Relaxed structures from a DFT study of CH3C(CH3)O adsorbed on Si/Ti-terminated C54-TiSi2(131) (axes a < b < c)

They can include metastable forms and reference structures, such as a clean host or a free molecule. Learned potentials proposed many of the starting structures, and made any amorphous part.

A slab (C3H6OSi48Ti24), relaxed in rev-vdW-DF2 with the first 36 atoms held:
82
Lattice="11.2998 0 0 -0.3276 9.7828 0 0 0 25" pbc="T T F"
Ti 2.534 0.134 6.02
Si -0.004 1.211 6
Si 8.731 2.317 6.04
Ti 6.192 3.394 6.02
Si 3.653 4.472 6
Si 1.088 5.578 6.04
Ti 9.849 6.655 6.02
Si 7.311 7.733 6
Si 4.746 8.839 6.04
Si 6.667 0.95 6.575
Si 4.103 2.057 6.615
Ti 1.564 3.134 6.596
Si 10.325 4.211 6.575
Si 7.76 5.317 6.615
Ti 5.221 6.395 6.596
Si 2.682 7.472 6.575
Si 0.117 8.578 6.615
Ti 8.879 9.656 6.596
Si 4.083 0.167 8.302
Si 1.518 1.274 8.342
Ti 10.279 2.351 8.322
Si 7.74 3.428 8.302
Si 5.175 4.535 8.342
Ti 2.636 5.612 8.322
Si 0.098 6.689 8.302
Si 8.832 7.796 8.342
Ti 6.294 8.873 8.322
Si 8.189 1.013 8.918
Ti 5.651 2.09 8.898
Si 3.112 3.168 8.878
Si 0.547 4.274 8.918
Ti 9.308 5.351 8.898
Si 6.769 6.428 8.878
Si 4.204 7.535 8.918
Ti 1.666 8.612 8.898
Si 10.427 9.69 8.878
Si 0.515 2.378 10.62
Si 4.173 5.646 10.625
Ti 10.375 7.84 10.635
Si 7.834 8.923 10.619
Si 5.602 0.263 10.697
Ti 3.05 1.324 10.676
Si 9.243 3.525 10.679
Ti 6.699 4.59 10.684
Si 1.62 6.777 10.678
Si 7.218 2.146 11.182
Ti 2.082 4.3 11.217
Si 10.882 5.413 11.168
Si 8.277 6.525 11.246
Ti 5.758 7.56 11.187
Si 3.261 8.654 11.178
Ti 9.726 1.05 11.255
Si 4.603 3.254 11.288
Si 0.63 9.771 11.319
Ti 7.17 0.283 12.91
Si 4.702 1.277 12.943
Si 1.925 2.432 12.94
Ti 10.785 3.586 12.862
Si 8.329 4.566 12.915
Ti 3.155 6.796 12.899
Si 0.678 7.808 12.876
Si 9.376 8.93 12.897
Si 5.625 5.742 12.961
Ti 6.193 3.275 13.448
Ti 9.874 6.522 13.442
Si 7.279 7.558 13.446
Si 8.688 2.196 13.539
Si 3.602 4.28 13.484
Si 1.107 5.383 13.539
Si 4.794 8.62 13.501
Ti 2.238 9.761 13.581
Si 11.097 1.155 13.671
O 1.77 0.163 15.231
C 0.455 0.643 15.505
H 10.627 8.414 15.615
H 1.145 2.684 15.855
C 10.626 9.343 16.209
C 0.557 1.903 16.359
H 9.583 9.658 16.366
H 10.856 2.306 16.578
H -0.211 9.125 17.186
H 1.06 1.651 17.308

A slab (C3H6OSi48Ti24), relaxed in rev-vdW-DF2 with the first 36 atoms held:
82
Lattice="11.2998 0 0 -0.3276 9.7828 0 0 0 25" pbc="T T F"
Ti 2.534 0.134 6.02
Si -0.004 1.211 6
Si 8.731 2.317 6.04
Ti 6.192 3.394 6.02
Si 3.653 4.472 6
Si 1.088 5.578 6.04
Ti 9.849 6.655 6.02
Si 7.311 7.733 6
Si 4.746 8.839 6.04
Si 6.667 0.95 6.575
Si 4.103 2.057 6.615
Ti 1.564 3.134 6.596
Si 10.325 4.211 6.575
Si 7.76 5.317 6.615
Ti 5.221 6.395 6.596
Si 2.682 7.472 6.575
Si 0.117 8.578 6.615
Ti 8.879 9.656 6.596
Si 4.083 0.167 8.302
Si 1.518 1.274 8.342
Ti 10.279 2.351 8.322
Si 7.74 3.428 8.302
Si 5.175 4.535 8.342
Ti 2.636 5.612 8.322
Si 0.098 6.689 8.302
Si 8.832 7.796 8.342
Ti 6.294 8.873 8.322
Si 8.189 1.013 8.918
Ti 5.651 2.09 8.898
Si 3.112 3.168 8.878
Si 0.547 4.274 8.918
Ti 9.308 5.351 8.898
Si 6.769 6.428 8.878
Si 4.204 7.535 8.918
Ti 1.666 8.612 8.898
Si 10.427 9.69 8.878
Si 0.508 2.39 10.621
Si 4.165 5.657 10.644
Ti 10.349 7.842 10.643
Si 7.836 8.902 10.602
Si 5.606 0.259 10.684
Ti 3.046 1.326 10.684
Si 9.255 3.525 10.677
Ti 6.694 4.602 10.684
Si 1.634 6.759 10.655
Ti 9.723 1.05 11.213
Si 7.226 2.174 11.163
Ti 2.073 4.291 11.219
Si 10.88 5.408 11.183
Si 3.22 8.661 11.209
Si 0.933 0.006 11.258
Si 4.599 3.26 11.291
Si 8.264 6.526 11.296
Ti 5.74 7.567 11.259
Si 0.597 7.785 12.747
Ti 7.229 0.322 12.834
Si 4.688 1.215 12.904
Ti 10.802 3.533 12.876
Si 8.334 4.541 12.92
Si 1.979 2.443 12.994
Si 5.667 5.698 12.964
Ti 3.102 6.875 13.018
Si 9.349 8.998 12.975
Ti 6.202 3.25 13.443
Si -0.018 1.062 13.511
Si 8.763 2.144 13.537
Si 3.596 4.308 13.471
Si 1.08 5.364 13.532
Ti 9.862 6.508 13.457
Si 7.4 7.596 13.523
Ti 2.189 9.658 13.489
Si 5.098 8.632 13.612
O 2.796 8.172 14.69
C 4.121 8.339 15.296
H 4.167 0.718 15.587
H 4.408 6.189 15.595
C 4.47 7.133 16.154
C 4.107 9.596 16.161
H 5.494 7.231 16.545
H 5.098 9.773 16.606
H 3.77 7.073 17.005
H 3.369 9.466 16.971

A slab (C3H6OSi48Ti24), relaxed in rev-vdW-DF2 with the first 36 atoms held:
82
Lattice="11.2998 0 0 -0.3276 9.7828 0 0 0 25" pbc="T T F"
Ti 2.534 0.134 6.02
Si -0.004 1.211 6
Si 8.731 2.317 6.04
Ti 6.192 3.394 6.02
Si 3.653 4.472 6
Si 1.088 5.578 6.04
Ti 9.849 6.655 6.02
Si 7.311 7.733 6
Si 4.746 8.839 6.04
Si 6.667 0.95 6.575
Si 4.103 2.057 6.615
Ti 1.564 3.134 6.596
Si 10.325 4.211 6.575
Si 7.76 5.317 6.615
Ti 5.221 6.395 6.596
Si 2.682 7.472 6.575
Si 0.117 8.578 6.615
Ti 8.879 9.656 6.596
Si 4.083 0.167 8.302
Si 1.518 1.274 8.342
Ti 10.279 2.351 8.322
Si 7.74 3.428 8.302
Si 5.175 4.535 8.342
Ti 2.636 5.612 8.322
Si 0.098 6.689 8.302
Si 8.832 7.796 8.342
Ti 6.294 8.873 8.322
Si 8.189 1.013 8.918
Ti 5.651 2.09 8.898
Si 3.112 3.168 8.878
Si 0.547 4.274 8.918
Ti 9.308 5.351 8.898
Si 6.769 6.428 8.878
Si 4.204 7.535 8.918
Ti 1.666 8.612 8.898
Si 10.427 9.69 8.878
Si 0.492 2.401 10.638
Si 4.173 5.626 10.626
Si 7.812 8.914 10.607
Si 5.587 0.262 10.686
Ti 3.035 1.37 10.726
Si 9.263 3.492 10.656
Ti 6.702 4.576 10.65
Si 1.624 6.771 10.657
Ti 10.356 7.851 10.665
Ti 9.713 1.017 11.203
Si 7.217 2.131 11.18
Ti 2.051 4.322 11.229
Si 10.874 5.394 11.178
Si 8.252 6.54 11.246
Ti 5.741 7.569 11.211
Si 3.229 8.688 11.178
Si 0.613 9.775 11.29
Si 4.621 3.27 11.352
Si 8.281 4.566 12.744
Si 0.7 7.79 12.792
Ti 7.144 0.251 12.873
Si 5.702 5.732 12.937
Ti 3.195 6.776 12.851
Si 4.663 1.327 13.023
Si 1.968 2.402 12.985
Ti 10.729 3.609 13
Si 9.302 8.958 12.984
Ti 2.227 9.754 13.444
Si 11.232 1.044 13.464
Si 8.767 2.065 13.511
Ti 6.313 3.216 13.476
Ti 9.893 6.42 13.457
Si 7.311 7.565 13.518
Si 4.762 8.629 13.49
Si 2.003 4.681 13.833
Si 4.264 4.415 14.261
O 10.771 4.99 14.543
C 0.714 4.888 15.31
H 0.951 7.056 15.474
H 0.406 2.759 15.725
C 0.923 6.163 16.116
C 0.632 3.695 16.255
H 1.87 6.113 16.675
H 1.589 3.569 16.782
H 0.097 6.271 16.841
H 11.139 3.869 17.003

A slab (C3H6OSi48Ti24), relaxed in rev-vdW-DF2 with the first 36 atoms held:
82
Lattice="11.2998 0 0 -0.3276 9.7828 0 0 0 25" pbc="T T F"
Ti 2.534 0.134 6.02
Si -0.004 1.211 6
Si 8.731 2.317 6.04
Ti 6.192 3.394 6.02
Si 3.653 4.472 6
Si 1.088 5.578 6.04
Ti 9.849 6.655 6.02
Si 7.311 7.733 6
Si 4.746 8.839 6.04
Si 6.667 0.95 6.575
Si 4.103 2.057 6.615
Ti 1.564 3.134 6.596
Si 10.325 4.211 6.575
Si 7.76 5.317 6.615
Ti 5.221 6.395 6.596
Si 2.682 7.472 6.575
Si 0.117 8.578 6.615
Ti 8.879 9.656 6.596
Si 4.083 0.167 8.302
Si 1.518 1.274 8.342
Ti 10.279 2.351 8.322
Si 7.74 3.428 8.302
Si 5.175 4.535 8.342
Ti 2.636 5.612 8.322
Si 0.098 6.689 8.302
Si 8.832 7.796 8.342
Ti 6.294 8.873 8.322
Si 8.189 1.013 8.918
Ti 5.651 2.09 8.898
Si 3.112 3.168 8.878
Si 0.547 4.274 8.918
Ti 9.308 5.351 8.898
Si 6.769 6.428 8.878
Si 4.204 7.535 8.918
Ti 1.666 8.612 8.898
Si 10.427 9.69 8.878
Si 0.528 2.419 10.615
Si 4.157 5.644 10.635
Si 7.828 8.921 10.619
Si 5.607 0.245 10.666
Ti 3.053 1.299 10.657
Si 9.251 3.514 10.668
Ti 6.689 4.583 10.689
Si 1.596 6.786 10.688
Ti 10.353 7.86 10.683
Si 0.946 0.023 11.244
Ti 9.736 1.055 11.2
Si 7.236 2.129 11.161
Si 4.626 3.216 11.214
Si 10.842 5.413 11.162
Ti 5.75 7.56 11.205
Si 3.242 8.648 11.193
Si 8.244 6.535 11.281
Ti 2.077 4.339 11.394
Ti 7.125 0.282 12.886
Si 4.662 1.293 12.925
Si 2.002 2.369 12.92
Ti 10.8 3.542 12.879
Si 8.338 4.554 12.9
Si 5.611 5.701 12.949
Ti 3.113 6.793 12.947
Si 0.625 7.875 12.876
Si 9.274 9.02 12.966
Ti 6.257 3.214 13.395
Ti 9.81 6.553 13.427
Si 11.241 1.052 13.5
Si 8.764 2.105 13.513
Si 7.263 7.567 13.486
Si 4.75 8.623 13.492
Ti 2.228 9.767 13.451
Si 3.773 4.143 13.578
Si 0.913 5.524 13.556
O 2.163 5.975 14.757
C 3.028 4.888 15.266
H 1.39 3.443 15.487
H 4.665 6.296 15.624
C 2.189 3.914 16.08
C 4.081 5.531 16.157
H 2.829 3.113 16.481
H 4.779 4.767 16.533
H 1.716 4.445 16.926
H 3.594 6.01 17.024

A slab (C3H6OSi48Ti24), relaxed in rev-vdW-DF2 with the first 36 atoms held:
82
Lattice="11.2998 0 0 -0.3276 9.7828 0 0 0 25" pbc="T T F"
Ti 2.534 0.134 6.02
Si -0.004 1.211 6
Si 8.731 2.317 6.04
Ti 6.192 3.394 6.02
Si 3.653 4.472 6
Si 1.088 5.578 6.04
Ti 9.849 6.655 6.02
Si 7.311 7.733 6
Si 4.746 8.839 6.04
Si 6.667 0.95 6.575
Si 4.103 2.057 6.615
Ti 1.564 3.134 6.596
Si 10.325 4.211 6.575
Si 7.76 5.317 6.615
Ti 5.221 6.395 6.596
Si 2.682 7.472 6.575
Si 0.117 8.578 6.615
Ti 8.879 9.656 6.596
Si 4.083 0.167 8.302
Si 1.518 1.274 8.342
Ti 10.279 2.351 8.322
Si 7.74 3.428 8.302
Si 5.175 4.535 8.342
Ti 2.636 5.612 8.322
Si 0.098 6.689 8.302
Si 8.832 7.796 8.342
Ti 6.294 8.873 8.322
Si 8.189 1.013 8.918
Ti 5.651 2.09 8.898
Si 3.112 3.168 8.878
Si 0.547 4.274 8.918
Ti 9.308 5.351 8.898
Si 6.769 6.428 8.878
Si 4.204 7.535 8.918
Ti 1.666 8.612 8.898
Si 10.427 9.69 8.878
Si 0.517 2.396 10.637
Si 4.179 5.652 10.623
Si 7.824 8.899 10.614
Si 5.594 0.25 10.674
Ti 3.048 1.326 10.681
Si 9.261 3.52 10.68
Ti 6.706 4.59 10.677
Si 1.609 6.777 10.675
Ti 10.357 7.848 10.665
Ti 9.722 1.041 11.193
Si 7.227 2.152 11.167
Ti 2.091 4.315 11.216
Si 10.882 5.412 11.182
Si 3.195 8.666 11.212
Si 0.94 0 11.267
Si 4.607 3.268 11.275
Si 8.262 6.527 11.3
Ti 5.733 7.559 11.277
Ti 7.165 0.291 12.851
Si 4.694 1.26 12.867
Ti 10.787 3.551 12.898
Si 8.339 4.538 12.898
Ti 3.159 6.773 12.888
Si 0.674 7.82 12.882
Si 1.964 2.483 12.98
Si 5.669 5.685 12.973
Si 9.312 8.996 12.968
Ti 6.219 3.239 13.442
Si 11.226 1.06 13.469
Si 8.758 2.102 13.518
Si 3.646 4.262 13.47
Si 1.081 5.391 13.514
Ti 9.867 6.522 13.45
Si 7.35 7.582 13.503
Ti 2.527 0.008 13.58
Si 4.835 8.675 13.578
O 2.919 9.331 15.218
H 3.175 6.689 15.358
C 4.154 8.654 15.461
H 5.5 0.705 16.025
C 3.876 7.259 16.002
H 4.804 6.676 16.095
C 5.003 9.474 16.419
H 5.981 8.997 16.58
H 3.391 7.327 16.992
H 4.48 9.561 17.387
